Relaxed structures from a DFT study of these cases:
- MoCl5 adsorbed on a full inhibitor layer of benzenethiol (bound by PhSH → C6H5S* + ½ H2; 2.8 per nm²) on bare TiN(100)
- the reaction [C6H5S]* + MoCl5 → Cl* + [C6H5S]MoCl4* at a full inhibitor layer of benzenethiol (bound by PhSH → C6H5S* + ½ H2; 2.8 per nm²) on bare TiN(100)
- the reaction MoCl5 → MoCl4* + Cl* at a full inhibitor layer of benzenethiol (bound by PhSH → C6H5S* + ½ H2; 2.8 per nm²) on bare TiN(100)
- the reaction MoCl5 → MoCl5* (between the inhibitors) at a full inhibitor layer of benzenethiol (bound by PhSH → C6H5S* + ½ H2; 2.8 per nm²) on bare TiN(100)
- MoCl5 adsorbed on a full inhibitor layer of benzenethiol (bound by PhSH → C6H5S* + ½ H2; 2.8 per nm²), less one molecule per cell, on bare TiN(100)
- the reaction MoCl5 → MoCl4* + Cl* at a full inhibitor layer of benzenethiol (bound by PhSH → C6H5S* + ½ H2; 2.8 per nm²), less one molecule per cell, on bare TiN(100)

They can include metastable forms and reference structures, such as a clean host or a free molecule. Learned potentials proposed many of the starting structures, and made any amorphous part.

A slab (C24H20N80S4Ti80), relaxed in r2SCAN+rVV10 with the first 80 atoms held:
208
Lattice="13.3585 0 0 0 13.3585 0 0 0 25" pbc="T T F"
N 0 0 6
N 6.679 0 6
Ti 4.676 0.668 6
Ti 11.355 0.668 6
N 2.672 1.336 6
N 9.351 1.336 6
Ti 0.668 2.004 6
Ti 7.347 2.004 6
N 5.343 2.672 6
N 12.023 2.672 6
Ti 3.34 3.34 6
Ti 10.019 3.34 6
N 1.336 4.008 6
N 8.015 4.008 6
Ti 6.011 4.676 6
Ti 12.691 4.676 6
N 4.008 5.343 6
N 10.687 5.343 6
Ti 2.004 6.011 6
Ti 8.683 6.011 6
N 0 6.679 6
N 6.679 6.679 6
Ti 4.676 7.347 6
Ti 11.355 7.347 6
N 2.672 8.015 6
N 9.351 8.015 6
Ti 0.668 8.683 6
Ti 7.347 8.683 6
N 5.343 9.351 6
N 12.023 9.351 6
Ti 3.34 10.019 6
Ti 10.019 10.019 6
N 1.336 10.687 6
N 8.015 10.687 6
Ti 6.011 11.355 6
Ti 12.691 11.355 6
N 4.008 12.023 6
N 10.687 12.023 6
Ti 2.004 12.691 6
Ti 8.683 12.691 6
Ti 0 0 8.112
Ti 6.679 0 8.112
N 4.676 0.668 8.112
N 11.355 0.668 8.112
Ti 2.672 1.336 8.112
Ti 9.351 1.336 8.112
N 0.668 2.004 8.112
N 7.347 2.004 8.112
Ti 5.343 2.672 8.112
Ti 12.023 2.672 8.112
N 3.34 3.34 8.112
N 10.019 3.34 8.112
Ti 1.336 4.008 8.112
Ti 8.015 4.008 8.112
N 6.011 4.676 8.112
N 12.691 4.676 8.112
Ti 4.008 5.343 8.112
Ti 10.687 5.343 8.112
N 2.004 6.011 8.112
N 8.683 6.011 8.112
Ti 0 6.679 8.112
Ti 6.679 6.679 8.112
N 4.676 7.347 8.112
N 11.355 7.347 8.112
Ti 2.672 8.015 8.112
Ti 9.351 8.015 8.112
N 0.668 8.683 8.112
N 7.347 8.683 8.112
Ti 5.343 9.351 8.112
Ti 12.023 9.351 8.112
N 3.34 10.019 8.112
N 10.019 10.019 8.112
Ti 1.336 10.687 8.112
Ti 8.015 10.687 8.112
N 6.011 11.355 8.112
N 12.691 11.355 8.112
Ti 4.008 12.023 8.112
Ti 10.687 12.023 8.112
N 2.004 12.691 8.112
N 8.683 12.691 8.112
N 0.002 0.002 10.247
Ti 4.677 0.66 10.227
Ti 11.346 0.667 10.238
N 2.675 1.34 10.246
Ti 0.675 2.009 10.221
Ti 7.356 1.995 10.231
N 5.345 2.672 10.241
N 12.022 2.67 10.242
Ti 3.34 3.372 10.219
Ti 10.018 3.357 10.219
N 1.329 4.01 10.244
N 8.008 4.005 10.246
Ti 5.999 4.686 10.223
Ti 12.677 4.681 10.232
Ti 2.011 5.999 10.233
Ti 8.7 5.997 10.228
N 6.681 6.68 10.244
Ti 4.659 7.328 10.235
Ti 11.351 7.331 10.234
N 9.353 8.012 10.245
Ti 0.671 8.71 10.24
Ti 7.346 8.686 10.223
N 5.337 9.343 10.243
Ti 3.339 10.037 10.243
Ti 10.032 10.017 10.236
N 8.02 10.682 10.241
Ti 12.709 11.346 10.223
Ti 6.012 11.356 10.203
N 10.685 12.022 10.248
Ti 2.009 12.67 10.226
Ti 8.66 12.686 10.244
N 6.675 0 10.261
N 9.35 1.335 10.254
N 4.006 5.348 10.255
N 10.688 5.342 10.255
N 0.004 6.684 10.255
N 2.668 8.02 10.255
N 12.025 9.346 10.252
N 1.342 10.69 10.262
N 4.013 12.026 10.262
Ti 5.353 2.682 12.232
Ti 12.026 2.671 12.239
Ti 6.675 6.679 12.234
Ti 9.354 8.005 12.242
N 6.038 11.306 12.198
Ti 10.678 12.028 12.237
Ti 13.356 0.001 12.251
N 4.662 0.713 12.311
Ti 2.67 1.348 12.26
Ti 9.337 1.334 12.277
N 0.669 2.004 12.33
N 3.341 3.338 12.28
N 10.018 3.323 12.286
Ti 1.326 4 12.279
Ti 8.011 4.004 12.28
N 6.021 4.677 12.331
N 12.699 4.672 12.339
N 1.983 6.023 12.341
N 8.664 6.018 12.346
Ti 13.345 6.679 12.262
Ti 2.658 8.021 12.26
N 0.673 8.68 12.346
N 7.351 8.674 12.338
Ti 5.352 9.334 12.271
Ti 12.044 9.352 12.282
Ti 8.02 10.667 12.272
N 12.67 11.361 12.31
Ti 4.043 12.043 12.344
N 2.027 12.723 12.329
Ti 6.653 13.348 12.338
N 11.357 0.666 12.402
N 7.34 2.001 12.362
Ti 3.999 5.341 12.412
Ti 10.68 5.331 12.404
N 4.672 7.347 12.381
N 11.351 7.344 12.361
N 3.35 10.021 12.368
N 10.026 10.017 12.389
Ti 1.371 10.74 12.419
N 8.681 12.686 12.4
S 5.376 12.511 14.616
S 1.279 11.314 14.83
S 10.578 5.027 14.872
S 3.88 5.075 14.888
C 6.138 10.971 14.947
C 2.734 3.743 15.038
H 0.977 4.98 14.961
H 7.692 5.227 15.019
C 5.372 9.793 15.041
H 4.293 9.877 14.968
H 11.904 10.302 14.98
H 8.138 11.766 15.028
C 9.318 3.823 15.057
C 1.35 3.968 15.051
C 7.965 4.181 15.118
C 7.536 10.865 15.08
H 4.239 2.194 15.169
H 10.688 2.162 15.197
C 3.175 2.409 15.169
C 9.646 2.462 15.232
C 12.592 9.476 15.15
C 0.613 9.746 15.231
C 0.447 2.925 15.289
H 11.057 7.968 15.298
C 12.119 8.182 15.348
C 5.98 8.569 15.335
C 2.271 1.369 15.366
C 6.988 3.237 15.447
H 12.75 3.173 15.355
H 5.359 7.684 15.445
C 8.13 9.636 15.377
H 2.644 0.358 15.495
C 8.666 1.529 15.542
C 0.9 1.626 15.454
H 5.963 3.58 15.546
C 7.358 8.486 15.518
H 9.204 9.591 15.522
H 0.214 0.808 15.649
C 13.004 7.141 15.631
C 1.481 8.7 15.563
H 8.953 0.498 15.726
C 7.333 1.917 15.681
H 2.539 8.911 15.676
H 12.618 6.147 15.819
C 1.004 7.415 15.759
H 7.829 7.544 15.775
H 6.583 1.19 15.96
H 1.708 6.631 16.017

A slab (C24H20N80S4Ti80), relaxed in r2SCAN+rVV10 with the first 80 atoms held:
208
Lattice="13.3585 0 0 0 13.3585 0 0 0 25" pbc="T T F"
N 0 0 6
N 6.679 0 6
Ti 4.676 0.668 6
Ti 11.355 0.668 6
N 2.672 1.336 6
N 9.351 1.336 6
Ti 0.668 2.004 6
Ti 7.347 2.004 6
N 5.343 2.672 6
N 12.023 2.672 6
Ti 3.34 3.34 6
Ti 10.019 3.34 6
N 1.336 4.008 6
N 8.015 4.008 6
Ti 6.011 4.676 6
Ti 12.691 4.676 6
N 4.008 5.343 6
N 10.687 5.343 6
Ti 2.004 6.011 6
Ti 8.683 6.011 6
N 0 6.679 6
N 6.679 6.679 6
Ti 4.676 7.347 6
Ti 11.355 7.347 6
N 2.672 8.015 6
N 9.351 8.015 6
Ti 0.668 8.683 6
Ti 7.347 8.683 6
N 5.343 9.351 6
N 12.023 9.351 6
Ti 3.34 10.019 6
Ti 10.019 10.019 6
N 1.336 10.687 6
N 8.015 10.687 6
Ti 6.011 11.355 6
Ti 12.691 11.355 6
N 4.008 12.023 6
N 10.687 12.023 6
Ti 2.004 12.691 6
Ti 8.683 12.691 6
Ti 0 0 8.112
Ti 6.679 0 8.112
N 4.676 0.668 8.112
N 11.355 0.668 8.112
Ti 2.672 1.336 8.112
Ti 9.351 1.336 8.112
N 0.668 2.004 8.112
N 7.347 2.004 8.112
Ti 5.343 2.672 8.112
Ti 12.023 2.672 8.112
N 3.34 3.34 8.112
N 10.019 3.34 8.112
Ti 1.336 4.008 8.112
Ti 8.015 4.008 8.112
N 6.011 4.676 8.112
N 12.691 4.676 8.112
Ti 4.008 5.343 8.112
Ti 10.687 5.343 8.112
N 2.004 6.011 8.112
N 8.683 6.011 8.112
Ti 0 6.679 8.112
Ti 6.679 6.679 8.112
N 4.676 7.347 8.112
N 11.355 7.347 8.112
Ti 2.672 8.015 8.112
Ti 9.351 8.015 8.112
N 0.668 8.683 8.112
N 7.347 8.683 8.112
Ti 5.343 9.351 8.112
Ti 12.023 9.351 8.112
N 3.34 10.019 8.112
N 10.019 10.019 8.112
Ti 1.336 10.687 8.112
Ti 8.015 10.687 8.112
N 6.011 11.355 8.112
N 12.691 11.355 8.112
Ti 4.008 12.023 8.112
Ti 10.687 12.023 8.112
N 2.004 12.691 8.112
N 8.683 12.691 8.112
Ti 4.68 0.666 10.211
Ti 11.367 0.664 10.232
N 2.67 1.337 10.247
N 9.356 1.336 10.248
Ti 0.671 2.023 10.233
Ti 7.348 1.986 10.224
N 5.338 2.677 10.237
Ti 3.314 3.353 10.223
Ti 10.018 3.357 10.249
N 8.012 3.999 10.236
Ti 6.014 4.684 10.215
Ti 12.696 4.662 10.229
N 4.005 5.349 10.245
Ti 2.002 6.008 10.236
Ti 8.683 6.01 10.2
N 6.672 6.682 10.237
N 13.354 6.679 10.248
Ti 11.337 7.337 10.233
Ti 4.657 7.352 10.23
Ti 0.681 8.694 10.213
Ti 7.371 8.664 10.243
N 5.353 9.349 10.245
N 12.026 9.347 10.25
Ti 3.339 10.04 10.225
Ti 10.023 10.007 10.231
Ti 6.021 11.364 10.209
Ti 12.716 11.352 10.248
N 10.692 12.018 10.245
Ti 2.004 12.683 10.249
Ti 8.67 12.689 10.236
N 0.008 0.002 10.256
N 12.019 2.671 10.253
N 1.331 4.016 10.257
N 10.687 5.341 10.263
N 2.671 8.025 10.265
N 9.356 8.009 10.264
N 1.345 10.689 10.263
N 8.022 10.678 10.252
N 4.016 12.031 10.261
N 6.678 13.357 10.255
Ti 9.343 1.334 12.241
Ti 5.342 2.684 12.222
Ti 4 5.354 12.25
N 8.631 5.984 12.189
Ti 13.349 6.672 12.244
N 0.628 8.66 12.247
Ti 5.365 9.342 12.239
Ti 10.687 12.017 12.236
Ti 6.666 0.002 12.345
N 4.648 0.728 12.262
Ti 2.646 1.351 12.263
N 0.664 2.003 12.318
Ti 12.031 2.674 12.266
N 3.352 3.344 12.333
Ti 7.995 3.99 12.267
N 6.002 4.672 12.314
Ti 6.66 6.662 12.27
N 11.382 7.353 12.329
Ti 9.365 7.977 12.338
Ti 2.662 8.051 12.343
Ti 12.031 9.35 12.264
N 3.412 10.055 12.281
Ti 8.028 10.672 12.261
N 6.048 11.307 12.255
Ti 4.06 12.059 12.334
Ti 0.006 13.342 12.298
N 11.348 0.659 12.371
N 7.339 1.996 12.376
N 10.016 3.329 12.398
Ti 1.352 4.051 12.417
N 12.669 4.682 12.351
Ti 10.664 5.352 12.352
N 2.005 6.046 12.362
N 4.67 7.358 12.389
N 7.355 8.673 12.393
N 10.028 10.009 12.397
Ti 1.381 10.676 12.356
N 12.697 11.351 12.394
N 2.027 12.685 12.368
N 8.687 12.685 12.395
S 2.085 9.491 14.568
S 5.397 12.896 14.572
S 9.801 6.405 14.656
H 12.644 10.274 14.659
S 1.529 4.328 14.887
C 8.255 5.623 14.889
H 7.15 7.471 14.903
H 9.038 3.619 14.994
C 8.137 4.224 15.011
C 7.072 6.391 14.96
C 1.621 0.299 15.215
C 2.017 1.629 15.18
H 3.073 1.884 15.195
C 13.058 2.318 15.246
C 1.059 2.663 15.153
C 5.842 5.787 15.234
C 12.767 9.367 15.248
H 2.371 12.875 15.237
C 0.263 13.319 15.219
H 11.616 0.735 15.338
C 12.67 0.984 15.273
H 12.32 3.115 15.293
C 6.895 3.632 15.275
H 4.956 6.408 15.325
C 6.242 11.554 15.328
H 13.326 12.281 15.292
H 8.155 12.535 15.303
H 6.837 2.554 15.397
C 5.746 4.407 15.403
C 0.686 8.795 15.368
H 4.484 10.325 15.531
H 4.787 3.953 15.625
C 7.618 11.635 15.581
C 5.552 10.396 15.707
H 10.706 9.265 15.822
C 11.691 8.832 15.945
H 1.816 7.191 16.242
C 0.842 7.661 16.169
C 8.276 10.597 16.229
C 6.222 9.363 16.352
H 9.33 10.699 16.456
C 7.585 9.454 16.617
H 5.666 8.485 16.662
C 11.867 7.729 16.772
C 13.12 7.138 16.867
H 8.101 8.646 17.122
H 11.024 7.312 17.306
H 13.262 6.254 17.476

A slab (C24Cl5H20MoN80S4Ti80, net moment 1 μB), relaxed in r2SCAN+rVV10 with the first 80 atoms held:
214
Lattice="13.3585 0 0 0 13.3585 0 0 0 27.5" pbc="T T F"
N 0 0 6
N 6.679 0 6
Ti 4.676 0.668 6
Ti 11.355 0.668 6
N 2.672 1.336 6
N 9.351 1.336 6
Ti 0.668 2.004 6
Ti 7.347 2.004 6
N 5.343 2.672 6
N 12.023 2.672 6
Ti 3.34 3.34 6
Ti 10.019 3.34 6
N 1.336 4.008 6
N 8.015 4.008 6
Ti 6.011 4.676 6
Ti 12.691 4.676 6
N 4.008 5.343 6
N 10.687 5.343 6
Ti 2.004 6.011 6
Ti 8.683 6.011 6
N 0 6.679 6
N 6.679 6.679 6
Ti 4.676 7.347 6
Ti 11.355 7.347 6
N 2.672 8.015 6
N 9.351 8.015 6
Ti 0.668 8.683 6
Ti 7.347 8.683 6
N 5.343 9.351 6
N 12.023 9.351 6
Ti 3.34 10.019 6
Ti 10.019 10.019 6
N 1.336 10.687 6
N 8.015 10.687 6
Ti 6.011 11.355 6
Ti 12.691 11.355 6
N 4.008 12.023 6
N 10.687 12.023 6
Ti 2.004 12.691 6
Ti 8.683 12.691 6
Ti 0 0 8.112
Ti 6.679 0 8.112
N 4.676 0.668 8.112
N 11.355 0.668 8.112
Ti 2.672 1.336 8.112
Ti 9.351 1.336 8.112
N 0.668 2.004 8.112
N 7.347 2.004 8.112
Ti 5.343 2.672 8.112
Ti 12.023 2.672 8.112
N 3.34 3.34 8.112
N 10.019 3.34 8.112
Ti 1.336 4.008 8.112
Ti 8.015 4.008 8.112
N 6.011 4.676 8.112
N 12.691 4.676 8.112
Ti 4.008 5.343 8.112
Ti 10.687 5.343 8.112
N 2.004 6.011 8.112
N 8.683 6.011 8.112
Ti 0 6.679 8.112
Ti 6.679 6.679 8.112
N 4.676 7.347 8.112
N 11.355 7.347 8.112
Ti 2.672 8.015 8.112
Ti 9.351 8.015 8.112
N 0.668 8.683 8.112
N 7.347 8.683 8.112
Ti 5.343 9.351 8.112
Ti 12.023 9.351 8.112
N 3.34 10.019 8.112
N 10.019 10.019 8.112
Ti 1.336 10.687 8.112
Ti 8.015 10.687 8.112
N 6.011 11.355 8.112
N 12.691 11.355 8.112
Ti 4.008 12.023 8.112
Ti 10.687 12.023 8.112
N 2.004 12.691 8.112
N 8.683 12.691 8.112
Ti 4.676 0.654 10.193
N 2.666 1.346 10.244
Ti 0.633 1.986 10.23
Ti 7.354 1.974 10.228
N 5.342 2.671 10.237
Ti 10.038 3.329 10.235
Ti 3.339 3.379 10.231
N 1.327 4.009 10.247
N 8.008 3.999 10.245
Ti 5.978 4.684 10.203
Ti 12.672 4.668 10.226
Ti 2.032 6.021 10.218
Ti 8.691 6.005 10.205
N 0.004 6.678 10.24
N 6.673 6.682 10.239
Ti 4.641 7.32 10.224
Ti 11.334 7.341 10.197
Ti 0.694 8.696 10.201
Ti 7.373 8.685 10.212
N 5.35 9.343 10.241
N 12.025 9.358 10.243
Ti 3.348 10.038 10.221
Ti 9.996 10.028 10.22
Ti 6.045 11.365 10.214
Ti 12.701 11.386 10.237
Ti 2.003 12.674 10.232
Ti 8.689 12.676 10.249
N -0.001 0.002 10.278
N 9.35 1.329 10.281
N 12.018 2.667 10.276
N 4.003 5.346 10.251
N 10.68 5.342 10.261
N 2.675 8.029 10.263
N 9.352 8.01 10.259
N 1.341 10.686 10.268
N 8.019 10.682 10.264
N 4.019 12.024 10.262
N 10.69 12.021 10.279
N 6.682 13.355 10.27
Ti 11.348 0.668 10.379
N 4.65 0.722 12.208
Ti 2.677 1.357 12.233
Ti 5.334 2.69 12.231
Ti 1.356 4.017 12.248
Ti 8.002 4.01 12.231
N 8.609 5.974 12.245
Ti 0.002 6.678 12.228
Ti 6.666 6.659 12.232
N 11.407 7.374 12.235
N 0.619 8.658 12.234
Ti 5.364 9.347 12.224
Ti 12.044 9.341 12.222
N 0.689 2.024 12.332
N 7.305 2.011 12.35
N 6.016 4.667 12.309
N 12.695 4.719 12.338
N 1.984 6.029 12.336
N 7.345 8.635 12.307
N 10.024 9.978 12.318
N 3.413 10.054 12.279
N 6.034 11.306 12.257
N 2.054 12.68 12.34
N 11.349 0.671 12.377
Ti 9.267 1.355 12.404
Ti 12.032 2.748 12.411
N 3.335 3.345 12.364
N 9.996 3.366 12.354
Ti 10.655 5.389 12.353
N 4.676 7.369 12.355
Ti 2.662 8.044 12.361
Ti 9.359 7.99 12.353
Ti 1.38 10.651 12.364
N 12.716 11.331 12.351
Ti 10.672 11.955 12.409
Ti 4.036 12.054 12.374
N 8.659 12.673 12.352
Ti 0.065 13.334 12.428
Ti 6.64 13.328 12.363
Ti 3.994 5.365 12.464
Ti 8.001 10.651 12.477
Mo 11.438 0.69 14.398
S 10.165 6.783 14.469
S 2.103 9.349 14.514
S 5.076 13.077 14.518
Cl 7.867 10.401 14.745
S 4.124 5.634 14.827
Cl 9.147 1.362 14.869
Cl 12.086 2.97 14.875
Cl 10.741 11.811 14.862
Cl 0.324 13.323 14.874
H 9.553 4.106 15.345
H 1.49 4.48 15.317
H 1.612 6.64 15.307
C 0.747 8.605 15.35
C 8.852 6.142 15.447
C 3.604 4.09 15.516
C 0.768 7.235 15.644
H 13.042 10.459 15.596
C 2.247 3.788 15.678
H 3.976 10.643 15.659
H 5.606 3.404 15.846
C 8.814 4.779 15.766
H 7.937 8.067 15.763
C 13.054 9.399 15.821
C 5.505 12.127 15.94
C 4.556 3.185 15.991
C 7.912 7.012 16.012
C 4.793 10.979 16.284
C 1.862 2.637 16.355
C 13.132 6.686 16.446
H 7.107 0.092 16.493
H 0.81 2.425 16.484
C 12.063 8.835 16.615
C 4.162 2.041 16.674
C 7.876 4.309 16.676
H 13.163 5.63 16.689
C 6.54 12.569 16.769
C 2.816 1.766 16.869
H 7.868 3.255 16.933
C 6.974 6.525 16.912
C 12.109 7.485 16.944
H 11.248 9.456 16.97
H 4.913 1.357 17.052
C 6.963 5.18 17.261
H 6.249 7.207 17.341
H 2.512 0.872 17.399
C 5.128 10.267 17.427
H 11.333 7.051 17.563
H 4.565 9.374 17.677
C 6.867 11.854 17.912
H 6.232 4.807 17.968
C 6.169 10.697 18.243
H 7.681 12.196 18.541
H 6.432 10.139 19.133
